Relaxed surfaces of WO2F10Cd2Rb4 (Pm)

Miller indices refer to the conventional cell with roughly a = 6.2 Å, b = 8.5 Å, c = 6.2 Å, beta = 90.2°. A slab's termination, or an adsorbate's site, needn't be the most stable one. Unless it was free, the lattice is the bulk crystal's, which may come from another functional.

A (011) slab (6 Cd, 30 F, 6 O, 12 Rb and 3 W atoms), relaxed in r2SCAN+rVV10 with the first 26 atoms held:
57
Lattice="6.1263 0 0 -0.0031 10.7054 0 0 0 30.9322" pbc="T T F"
F 1.715 4.27 12.864
Rb 0.019 7.158 13.009
F 3.058 7.02 13.118
F 0.017 1.616 13.295
Rb 3.085 1.794 13.301
F 4.897 4.569 13.285
O 4.807 9.95 13.323
O 1.376 9.966 13.346
W 0.017 10.59 14.222
Cd 3.051 5.369 14.408
F 1.146 6.106 15.442
F 1.261 0.8 15.507
F 4.876 0.787 15.489
F 3.058 3.612 15.546
Rb 0.019 3.463 15.641
F 0.013 9.148 15.555
Rb 3.082 9.096 15.726
F 4.304 6.474 15.958
Cd 6.106 7.144 16.899
F 1.711 7.874 17.923
Rb 0.019 0.057 18.068
F 3.055 10.623 18.177
F 4.894 8.173 18.344
O 4.807 2.848 18.382
F 0.013 5.22 18.354
Rb 3.082 5.398 18.36
Rb 5.754 3.473 7.948
O 4.845 6.334 8.222
O 1.439 6.363 8.225
F 2.944 3.614 8.304
F 0.085 8.736 8.291
F 4.592 0.871 8.386
Rb 3.173 8.991 8.54
W 0.077 6.993 9.079
Cd 2.985 1.881 9.451
F 0.941 2.485 10.241
F 0.04 5.51 10.418
F 4.905 7.844 10.418
F 2.594 0.083 10.464
F 1.296 7.812 10.465
Rb 5.965 10.538 10.579
Rb 3.102 5.544 10.651
F 4.253 2.846 11.011
Cd 6.113 3.582 11.814
O 1.361 2.86 18.427
W 0.001 3.496 19.302
Cd 3.078 8.956 19.479
F 1.126 9.609 20.406
F 1.251 4.432 20.55
F 4.829 4.406 20.52
F 3.189 7.156 20.541
Rb 3.028 1.872 20.557
F 6.091 2.038 20.603
Rb 6.095 7.015 20.734
F 4.428 10.175 21.051
Cd 0.088 0.071 21.881
F 1.611 0.913 22.851
